Relaxed point defects in CaFeO2 (P-421m)

Each is one defect in a periodic cell, named by the atoms that it adds and removes. Nearby atoms may have rearranged, and its site needn't be the most stable one. Unless it was free, the lattice is the bulk crystal's, which may come from another functional.

One interstitial O atom (Ca16Fe16O33), relaxed in r2SCAN+U with the lattice free:
65
Lattice="-5.4921 -5.4922 6.8582 -5.4922 -5.4921 -6.8582 5.4921 -5.4921 -6.8583" pbc="T T T"
O -1.282 -9.546 -10.711
Fe -0.05 -11.029 -10.29
Fe -2.776 -13.735 -10.17
O -1.556 -12.261 -9.758
Ca -0.043 -8.335 -8.847
Ca -2.868 -10.975 -8.298
O 1.242 -7.023 -7.387
O -1.319 -9.495 -7.25
O -4.233 -6.991 -7.25
O -4.323 -12.509 -7.186
Fe 2.716 -8.243 -6.975
Fe -0.088 -11.024 -6.909
Fe 0.011 -5.517 -6.855
Fe -2.776 -13.735 -6.83
Fe -2.776 -8.243 -6.808
O 4.014 -6.7 -6.778
O -1.578 -12.219 -6.433
O -4.079 -9.737 -6.434
O -1.472 -6.749 -6.434
Ca -5.53 -13.743 -5.411
Ca -5.659 -8.239 -5.402
Ca 0.107 -8.247 -5.402
O 2.716 -8.243 -5.143
Ca -2.783 -10.981 -4.876
Ca 2.713 -5.634 -4.884
Ca -2.768 -5.505 -4.876
O -4.292 -12.538 -3.854
O -1.26 -3.948 -3.854
O -1.202 -9.426 -3.847
O -4.35 -7.06 -3.847
Fe -2.776 -13.735 -3.457
O -6.725 -9.54 -3.509
Fe -2.776 -8.243 -3.486
O 1.174 -6.946 -3.509
Fe -5.487 -11.047 -3.378
Fe -0.01 -10.949 -3.432
Fe -0.065 -5.439 -3.378
O -1.55 -12.188 -3.101
O -3.949 -9.79 -3.062
O -1.602 -6.696 -3.062
O -4.002 -4.298 -3.101
O -7.016 -12.278 -3.037
O 1.464 -4.208 -3.037
Ca -5.466 -8.307 -1.958
Ca -0.086 -8.179 -1.958
Ca -0.016 -2.659 -1.989
Ca -2.711 -10.933 -1.471
Ca -2.84 -5.553 -1.471
Ca -8.176 -11.003 -1.439
O -1.301 -3.97 -0.529
O -1.228 -9.417 -0.367
O -4.323 -7.069 -0.367
O -6.721 -9.469 -0.328
Fe 0.028 -10.954 -0.051
Fe -0.07 -5.477 0.003
Fe -2.776 -8.243 0.058
O -4.073 -4.293 0.081
O -9.465 -9.759 0.425
O -3.959 -9.817 0.419
O -1.593 -6.669 0.419
Ca -5.514 -8.235 1.447
Ca -2.772 -5.36 1.974
O -4.269 -6.939 3.005
Fe -2.776 -8.243 3.379
O -3.995 -4.225 3.958

One interstitial S atom (Ca16Fe16O32S), relaxed in r2SCAN+U with the lattice free:
65
Lattice="5.5619 5.5076 -6.9303 5.474 -5.4485 6.9078 5.5027 -5.54 -7.0035" pbc="T T T"
O 12.377 -1.387 -11.178
S 9.549 -1.469 -9.983
Ca 11.29 -2.95 -8.62
Ca 8.175 0.098 -8.259
O 6.753 -1.517 -7.372
O 6.694 3.942 -7.429
O 9.767 -4.02 -7.269
Fe 8.276 -2.741 -7.081
O 12.328 -1.545 -7.022
O 6.988 -4.299 -6.916
Fe 13.85 -2.814 -6.934
Fe 8.197 2.783 -6.926
O 12.492 -4.314 -6.753
O 9.558 -1.167 -6.519
O 6.96 1.237 -6.523
Ca 5.63 -2.833 -5.539
Ca 10.996 -2.769 -5.451
Ca 5.447 2.759 -5.442
Ca 8.332 -5.382 -5.201
Ca 13.674 -5.533 -5.068
Ca 8.24 0.066 -4.923
O 4.11 1.289 -4.214
O 12.126 -7.125 -4.067
O 4.229 -4.079 -4.086
O 6.96 -4.042 -4.016
O 9.782 -3.992 -3.869
O 6.719 -1.406 -3.868
O 12.172 -1.622 -3.822
Fe 8.177 -8.194 -3.613
Fe 5.668 -5.42 -3.636
Fe 8.257 -2.693 -3.632
Fe 5.405 0.008 -3.568
Fe 10.983 -5.571 -3.535
Fe 13.765 -2.834 -3.518
Fe 10.956 -0.033 -3.466
O 9.447 -6.756 -3.1
O 12.528 -4.358 -3.148
O 3.923 -1.352 -3.092
O 9.438 -1.235 -3.079
O 6.948 1.342 -3.142
Ca 11.008 -8.319 -2.082
Ca 5.486 -2.803 -2.088
Ca 10.956 -2.796 -2.059
O 6.06 -5.099 -1.845
Ca 8.279 -5.577 -1.484
Ca 2.703 -0.055 -1.517
Ca 8.207 -0.024 -1.52
O 9.694 -9.531 -0.577
O 9.666 -3.991 -0.494
O 6.667 -1.582 -0.472
O 4.155 -3.957 -0.278
Fe 5.501 -5.45 -0.097
Fe 10.973 0.011 -0.119
Fe 10.938 -5.48 0.005
Fe 8.165 -2.802 0.022
Fe 5.476 -0.065 -0.034
O 9.49 -6.779 0.327
O 3.911 -1.221 0.299
O 9.41 -1.209 0.34
O 6.894 -4.276 0.646
Ca 5.333 -2.752 1.439
Ca 8.103 -5.749 1.925
O 4.173 -3.976 3.078
Fe 8.068 -2.973 3.178
O 6.902 -4.383 3.839

One interstitial B atom (BCa16Fe16O32, net moment 1 μB), relaxed in r2SCAN+U with the lattice free:
65
Lattice="-5.4836 -5.5236 6.811 -5.4693 -5.6451 -6.8974 5.4812 -5.536 6.7993" pbc="T T T"
O -4.291 -7.204 -3.921
Fe -5.411 -5.565 -3.478
O -3.899 -4.372 -3.129
Ca -5.576 -8.399 -2.075
Ca -2.725 -5.603 -1.51
O -1.21 -9.677 -0.498
O -6.65 -9.677 -0.367
O -4.257 -7.174 -0.447
O -1.203 -4.063 -0.423
Fe -8.178 -8.356 -0.213
Fe -2.737 -8.438 -0.168
Fe -2.736 -2.821 -0.052
Fe -5.475 -5.621 -0.017
Fe 0.007 -5.604 -0.043
O -9.442 -9.997 0.225
O -1.483 -6.918 0.195
O -3.921 -9.976 0.257
O -3.937 -4.405 0.292
Ca -5.483 -8.442 1.322
Ca 0.089 -8.424 1.288
Ca -0.035 -2.822 1.389
Ca -2.658 -11.051 1.832
Ca -2.793 -5.872 1.751
Ca -8.193 -11.133 1.911
O -4.397 -12.536 2.705
O -1.165 -9.54 2.887
O -4.309 -7.253 2.934
O -1.38 -4.264 2.875
O -6.688 -9.573 3.001
O 1.228 -7.156 2.957
Fe -5.497 -11.098 3.338
Fe -5.471 -5.663 3.34
Fe -2.714 -8.396 3.389
Fe -8.197 -8.345 3.36
Fe -0.002 -5.693 3.393
Fe 2.715 -2.782 3.392
O -3.699 -4.692 3.526
B -2.582 -3.843 3.499
Fe -2.901 -13.155 3.645
O -7.042 -12.395 3.733
O 1.449 -4.339 3.726
O -3.918 -9.926 3.783
O -1.526 -6.878 3.853
O -1.369 -12.103 4.026
Ca -5.515 -13.899 4.766
Ca -5.463 -8.37 4.78
Ca 0.027 -8.412 4.779
Ca 2.728 -5.57 5.364
Ca -2.739 -10.99 5.495
Ca -2.708 -5.641 5.511
O 1.209 -7.139 6.347
O -4.255 -12.649 6.391
O -4.28 -7.15 6.423
O -1.2 -9.556 6.472
Fe -5.484 -5.57 6.797
Fe 0.024 -5.582 6.83
Fe -2.736 -8.331 6.887
O -1.518 -12.371 7.223
O -3.964 -9.881 7.242
O 3.943 -6.797 7.178
O -1.526 -6.794 7.258
Ca 0.054 -8.365 8.188
Ca -2.727 -11.116 8.804
O -1.137 -9.556 9.894
O -1.532 -12.331 10.606

One interstitial F atom (Ca16FFe16O32, net moment 1 μB), relaxed in r2SCAN+U with the lattice free:
65
Lattice="5.4788 5.517 -6.8676 5.5298 -5.4991 6.9227 5.461 -5.4921 -6.8619" pbc="T T T"
F 9.49 -1.445 -10.928
O 12.187 -1.447 -10.819
Fe 8.226 2.703 -10.314
Ca 10.997 -2.714 -8.777
O 10.336 -0.542 -8.735
Ca 8.244 0.04 -8.171
O 9.735 -3.952 -7.265
O 6.667 -1.534 -7.301
O 6.689 3.975 -7.31
O 12.271 -1.517 -7.068
Fe 8.211 -2.732 -6.844
O 12.479 -4.264 -6.527
O 6.985 -4.295 -6.44
O 6.992 1.231 -6.447
O 9.353 -1.26 -6.293
Ca 5.49 -2.722 -5.471
Ca 5.416 2.773 -5.487
Ca 10.962 -2.686 -5.408
Ca 13.669 -5.468 -4.983
Ca 8.291 -5.437 -4.858
Ca 8.244 0.049 -4.82
O 4.297 -4.071 -3.967
O 12.241 -7.046 -3.802
O 9.796 -3.948 -3.78
O 12.208 -1.555 -3.755
O 6.699 -1.53 -3.805
O 4.217 1.464 -3.836
Fe 5.558 -5.465 -3.434
Fe 11.015 -5.488 -3.378
Fe 8.244 -2.727 -3.42
Fe 5.474 -0.003 -3.439
Fe 10.979 0.003 -3.387
O 3.957 -1.297 -3.05
O 6.997 1.274 -3.056
O 9.449 -6.691 -3.021
O 7.034 -4.273 -3.008
O 12.574 -4.32 -2.986
O 9.45 -1.198 -3.038
Ca 10.963 -8.23 -1.973
Ca 5.475 -2.754 -1.961
Ca 10.98 -2.722 -1.975
Ca 8.242 0.027 -1.457
Ca 8.257 -5.502 -1.357
Ca 2.76 -0.021 -1.427
O 9.776 -9.456 -0.38
O 9.78 -3.971 -0.381
O 6.69 -1.527 -0.395
O 4.263 -3.883 -0.241
Fe 8.273 -8.261 0.041
Fe 5.518 -5.472 -0.034
Fe 11.01 -5.487 0.042
Fe 2.72 -2.72 0.046
Fe 8.234 -2.746 -0.024
Fe 5.486 0.015 -0.014
O 9.455 -1.199 0.19
O 9.499 -6.716 0.435
O 3.954 -1.172 0.41
O 7.05 -4.257 0.479
Ca 5.471 -2.733 1.439
Ca 8.222 -5.601 2.017
O 4.297 -3.95 3.103
Fe 8.169 -2.907 3.337
Fe 2.749 -2.716 3.412
O 7.016 -4.331 3.945
Fe 5.533 -5.5 6.852

One interstitial C atom (CCa16Fe16O32, net moment 2 μB), relaxed in r2SCAN+U with the lattice free:
65
Lattice="-5.5093 -5.5293 6.8469 -5.5409 -5.5013 -6.8499 5.5004 -5.4925 -6.8244" pbc="T T T"
O -1.251 -9.46 -10.605
O -1.539 -12.217 -9.882
Ca -0.006 -8.263 -8.841
Ca -2.732 -10.97 -8.271
O -4.324 -6.997 -7.378
O -4.283 -12.45 -7.277
O -1.232 -9.445 -7.22
O 1.176 -7.042 -7.236
Fe -2.779 -13.745 -6.89
Fe -2.782 -8.211 -6.873
O -1.542 -12.212 -6.469
O -1.57 -6.682 -6.476
O 3.916 -6.737 -6.452
O -3.992 -9.729 -6.448
O -4.644 -4.652 -5.573
Ca -5.531 -8.21 -5.452
Ca -0.012 -8.25 -5.441
Ca -5.666 -13.59 -5.31
Ca -2.755 -11.007 -4.87
Ca 2.779 -5.492 -4.834
Ca -2.656 -5.562 -4.719
O -6.731 -9.475 -3.86
O -1.207 -9.482 -3.851
O -4.278 -12.53 -3.783
O -4.264 -7.052 -3.807
O 1.244 -7.045 -3.839
O -1.175 -3.975 -3.827
Fe -5.507 -10.986 -3.456
Fe -8.265 -8.26 -3.461
Fe -2.733 -8.282 -3.41
Fe -5.501 -5.499 -3.438
Fe 0.045 -5.512 -3.418
Fe -2.748 -2.761 -3.427
O -7.026 -12.252 -3.16
O -1.531 -12.234 -3.03
O -3.973 -9.796 -3.043
O -1.5 -6.736 -3.02
O 1.56 -4.294 -3.021
O -3.919 -4.266 -2.911
Ca 0.003 -2.784 -2.068
Ca -5.495 -8.233 -2.047
Ca 0.058 -8.248 -2.005
Ca -2.855 -11.065 -1.463
Ca -8.186 -11.018 -1.526
Ca -2.75 -5.523 -1.393
O -6.663 -9.456 -0.49
O -1.237 -9.51 -0.531
O -4.286 -7.058 -0.399
O -1.21 -3.96 -0.412
Fe -0.136 -11.113 -0.28
Fe -2.752 -8.297 -0.059
Fe -5.522 -11.006 -0.008
Fe -5.511 -5.51 -0.017
Fe 0.026 -5.465 -0.039
Fe -2.771 -2.77 -0.022
C -9.42 -9.689 0.318
O -1.536 -6.725 0.337
O -3.953 -9.822 0.397
O -3.978 -4.302 0.39
Ca -5.521 -8.265 1.365
Ca -2.756 -5.515 1.966
O -4.279 -7.069 2.984
Fe -2.761 -8.276 3.412
Fe -5.5 -5.523 3.405
O -3.942 -4.317 3.759

One interstitial Mg atom (Ca16Fe16MgO32, net moment 2 μB), relaxed in r2SCAN+U with the lattice free:
65
Lattice="5.5487 5.4739 -6.921 5.5389 -5.4422 6.9384 5.5175 -5.5 -6.9669" pbc="T T T"
Fe 11.072 -0.067 -13.831
O 12.395 -1.597 -10.843
Fe 11.122 -0.099 -10.329
Mg 8.958 -3.084 -9.709
O 9.822 -1.324 -9.595
Ca 11.52 -2.799 -8.829
Ca 8.268 -0.086 -8.403
O 9.688 -3.943 -7.917
O 6.697 3.886 -7.338
O 6.778 -1.561 -7.17
O 12.385 -1.467 -7.216
Fe 11.054 -0.031 -6.98
Fe 8.249 2.687 -6.984
Fe 8.336 -2.799 -6.918
Fe 5.555 -0.004 -6.872
O 12.475 -4.171 -6.718
O 7.073 -4.332 -6.519
O 7.09 1.184 -6.499
O 9.575 -1.316 -6.42
Ca 5.549 2.733 -5.476
Ca 5.576 -2.79 -5.41
Ca 11.156 -2.641 -5.344
Ca 13.894 -5.37 -5.051
Ca 8.308 -5.497 -4.884
Ca 8.338 -0.04 -4.906
O 11.995 -6.508 -4.845
O 4.474 1.41 -4.02
O 4.323 -4.037 -3.856
O 9.861 -3.912 -3.894
O 6.815 -1.574 -3.882
O 12.372 -1.416 -3.757
Fe 11.065 -5.493 -3.496
Fe 2.79 -2.773 -3.451
Fe 8.345 -2.744 -3.473
Fe 5.623 -0.04 -3.479
O 7.119 -4.308 -3.122
O 12.626 -4.235 -3.078
O 4.035 -1.267 -3.102
O 9.592 -1.177 -3.059
O 7.239 1.162 -3.083
O 9.533 -6.687 -2.974
Ca 5.567 -2.801 -2.129
Ca 11.048 -2.74 -2.007
Ca 10.908 -8.126 -1.689
Ca 2.671 -0.18 -1.471
Ca 8.322 -5.426 -1.411
Ca 8.318 -0.042 -1.437
O 6.734 -1.531 -0.642
O 4.241 -3.998 -0.525
O 9.843 -3.95 -0.384
O 9.768 -9.484 -0.213
Fe 5.48 0.038 -0.074
Fe 8.263 -2.704 0.027
Fe 8.307 -8.188 0.092
O 7.034 -4.257 0.311
O 3.893 -1.156 0.292
O 9.579 -6.711 0.404
O 9.52 -1.212 0.411
Ca 5.371 -2.741 1.09
Ca 8.357 -5.376 2.008
O 4.383 -3.923 2.918
Fe 6.937 -2.475 3.114
Fe 2.898 -2.743 3.4
Fe 5.555 -5.376 3.478
O 7.18 -4.116 4.003

One interstitial P atom (Ca16Fe16O32P, net moment 1 μB), relaxed in r2SCAN+U with the lattice free:
65
Lattice="-5.4495 -5.4914 6.9106 -5.4895 -5.4575 -6.9153 5.5992 -5.6007 6.9426" pbc="T T T"
O -4.263 -7.077 -3.818
Fe -5.481 -5.533 -3.47
O -3.889 -4.338 -3.139
Ca -5.328 -8.189 -1.889
Ca -2.646 -5.457 -1.537
O -1.094 -4.008 -0.51
O -1.094 -9.514 -0.347
O -6.591 -9.434 -0.333
O -4.148 -6.987 -0.212
Fe -10.864 -10.914 -0.038
Fe -2.636 -8.319 0.029
Fe -8.169 -8.221 0
O -4.024 -4.227 0.063
O -1.398 -6.792 0.265
O -3.853 -9.786 0.475
O -9.358 -9.738 0.48
Ca 0.082 -2.683 1.274
Ca 0.138 -8.335 1.458
Ca -5.399 -8.236 1.495
Ca -2.921 -5.66 1.6
Ca -8.147 -11.001 2.02
Ca -2.62 -11.038 2.031
O -2.245 -3.429 2.003
O 1.428 -7.198 3.005
O -4.197 -12.522 3.051
O -1.066 -9.6 3.06
O -6.59 -9.459 3.07
P -1.2 -4.175 3.135
O -4.081 -6.933 3.154
Fe -5.384 -10.99 3.442
Fe -8.118 -8.247 3.413
Fe 2.772 -2.851 3.458
Fe -2.537 -8.268 3.561
Fe -2.79 -13.705 3.746
Fe 0.196 -5.827 3.656
O -6.956 -12.212 3.797
O -3.836 -9.776 3.85
O 1.663 -4.441 4.01
O -1.466 -12.288 4.053
O -1.225 -7.027 4.285
O -4.069 -4.097 4.251
Ca -5.378 -8.228 4.853
Ca -5.543 -13.641 5.002
Ca 0.29 -8.539 5.038
Ca -2.61 -5.524 5.447
Ca -2.659 -10.969 5.54
Ca 2.933 -5.605 5.525
O -4.092 -12.57 6.512
O 1.363 -7.064 6.521
O -4.151 -7.026 6.492
O -1.131 -9.54 6.59
Fe 0.084 -11.091 6.918
Fe -5.35 -10.996 6.921
Fe -2.616 -8.258 6.93
Fe 2.892 -8.308 6.949
Fe 0.113 -5.549 6.924
O 4.133 -6.762 7.287
O -1.356 -12.305 7.4
O -3.822 -9.796 7.358
O -1.402 -6.753 7.412
Ca 0.102 -8.293 8.355
Ca -2.582 -11.055 8.973
O -1.075 -9.514 9.997
Fe 0.202 -10.995 10.498
O -1.299 -12.291 10.766

One interstitial H atom (Ca16Fe16HO32, net moment 1 μB), relaxed in r2SCAN+U with the lattice free:
65
Lattice="5.5285 5.5241 6.7858 5.4935 -5.4883 6.785 5.4882 -5.4891 -6.7815" pbc="T T T"
O 4.286 -3.943 -3.755
Fe 5.507 -5.479 -3.371
O 7.034 -4.266 -2.986
Ca 5.502 -2.723 -1.972
Ca 8.267 -5.483 -1.403
O 4.294 -3.948 -0.381
O 9.796 -3.941 -0.384
O 6.729 -1.506 -0.395
O 9.774 -9.416 -0.274
Fe 8.24 -8.213 0.031
Fe 5.508 -5.478 0.009
Fe 2.776 -2.743 0.029
Fe 8.257 -2.728 0.016
O 9.48 -6.677 0.39
O 7.035 -4.264 0.39
O 3.995 -1.195 0.387
O 9.442 -1.226 0.435
Ca 11.01 -8.215 1.422
Ca 5.536 -2.703 1.42
Ca 11.021 -2.703 1.421
Ca 8.298 -5.443 1.985
Ca 2.77 -0.001 1.99
Ca 8.286 0.057 1.99
O 12.211 -7.001 3.028
O 4.318 -3.995 2.976
O 9.823 -3.921 3.029
O 6.757 -1.479 3.029
O 12.256 -1.49 3.03
O 4.297 1.534 3.03
Fe 8.246 -8.202 3.404
Fe 5.509 -5.478 3.393
Fe 11.018 -5.46 3.43
Fe 2.772 -2.755 3.402
Fe 8.292 -2.696 3.387
Fe 5.528 0.028 3.415
Fe 2.761 2.751 3.384
O 7.061 -4.228 3.677
O 9.451 -6.669 3.798
O 12.585 -4.253 3.801
O 4.007 -1.243 3.783
O 9.508 -1.168 3.796
O 7.047 1.298 3.785
Ca 5.539 -2.751 4.837
Ca 11.04 -2.709 4.814
Ca 5.514 2.81 4.838
H 5.494 -5.488 5.077
Ca 13.824 -5.478 5.413
Ca 8.219 -5.444 5.411
Ca 8.278 0.051 5.38
O 9.815 -3.926 6.392
O 6.748 -1.492 6.398
O 12.251 -1.484 6.404
O 6.772 3.986 6.506
Fe 5.515 -5.475 6.743
Fe 11.02 -5.46 6.767
Fe 8.287 -2.704 6.8
Fe 5.528 0.029 6.782
O 7.102 -4.207 7.223
O 12.551 -4.238 7.175
O 9.509 -1.169 7.171
O 7.064 1.245 7.173
Ca 11.008 -2.729 8.206
Ca 8.248 0.011 8.767
O 12.229 -1.437 9.761
O 9.485 -1.207 10.451

One interstitial Al atom (AlCa16Fe16O32, net moment 1 μB), relaxed in r2SCAN+U with the lattice free:
65
Lattice="5.5234 5.5648 -6.7716 5.5664 -5.5667 6.8057 5.5251 -5.569 -6.7735" pbc="T T T"
O 12.211 -1.655 -10.369
Fe 8.261 -2.758 -10.051
Fe 13.795 -2.819 -10.046
Fe 11.028 -0.046 -10.033
O 9.483 -1.219 -9.782
Ca 10.997 -2.887 -8.67
Ca 8.28 0.226 -8.313
O 8.886 -3.464 -7.954
O 6.72 -1.432 -7.384
O 12.247 -1.641 -7.008
O 6.857 4.22 -6.88
Fe 13.873 -2.838 -6.782
Al 8.107 -2.337 -6.832
Fe 11.011 -0.053 -6.763
O 9.308 -1.089 -6.458
O 7.02 1.347 -6.477
O 12.712 -4.437 -6.396
Fe 9.53 -4.13 -6.23
O 7.537 -3.536 -5.666
Ca 5.478 2.816 -5.278
Ca 5.434 -2.76 -5.224
Ca 11.444 -2.746 -5.044
Ca 8.049 -5.753 -4.771
Ca 13.935 -5.65 -4.82
Ca 8.277 0.111 -4.767
O 9.824 -4.183 -4.258
O 12.307 -7.069 -3.794
O 4.353 1.465 -3.804
O 4.24 -4.078 -3.651
Fe 8.327 -2.835 -3.704
O 6.819 -1.508 -3.729
Fe 11.032 -5.589 -3.52
O 12.462 -1.422 -3.442
Fe 5.57 -0.006 -3.36
Fe 2.81 -2.782 -3.324
Fe 11.054 0.011 -3.319
O 12.479 -4.19 -3.092
O 9.636 -1.387 -3.11
O 4.086 -1.308 -3.071
O 9.485 -6.82 -2.995
O 7.036 -4.439 -2.96
O 7.109 1.196 -2.92
Ca 11.031 -8.334 -2.019
Ca 5.627 -2.823 -1.956
Ca 11.119 -2.663 -1.738
Ca 2.683 -0.058 -1.666
Ca 8.248 -5.642 -1.393
Ca 8.357 -0.155 -1.431
O 9.823 -4.095 -0.464
O 4.322 -4.005 -0.352
O 6.848 -1.681 -0.419
O 9.968 -9.579 -0.262
Fe 11.057 -5.537 -0.036
Fe 8.319 -2.892 -0.019
Fe 2.842 -2.728 0.076
Fe 5.704 -0.145 0.133
O 7.063 -4.439 0.344
O 9.533 -1.395 0.343
O 9.545 -6.834 0.37
O 4.118 -1.296 0.491
Ca 5.633 -2.898 1.468
Ca 8.365 -5.52 1.962
O 4.272 -4.042 3.071
O 7.022 -4.252 3.546
Fe 5.553 -5.535 6.686
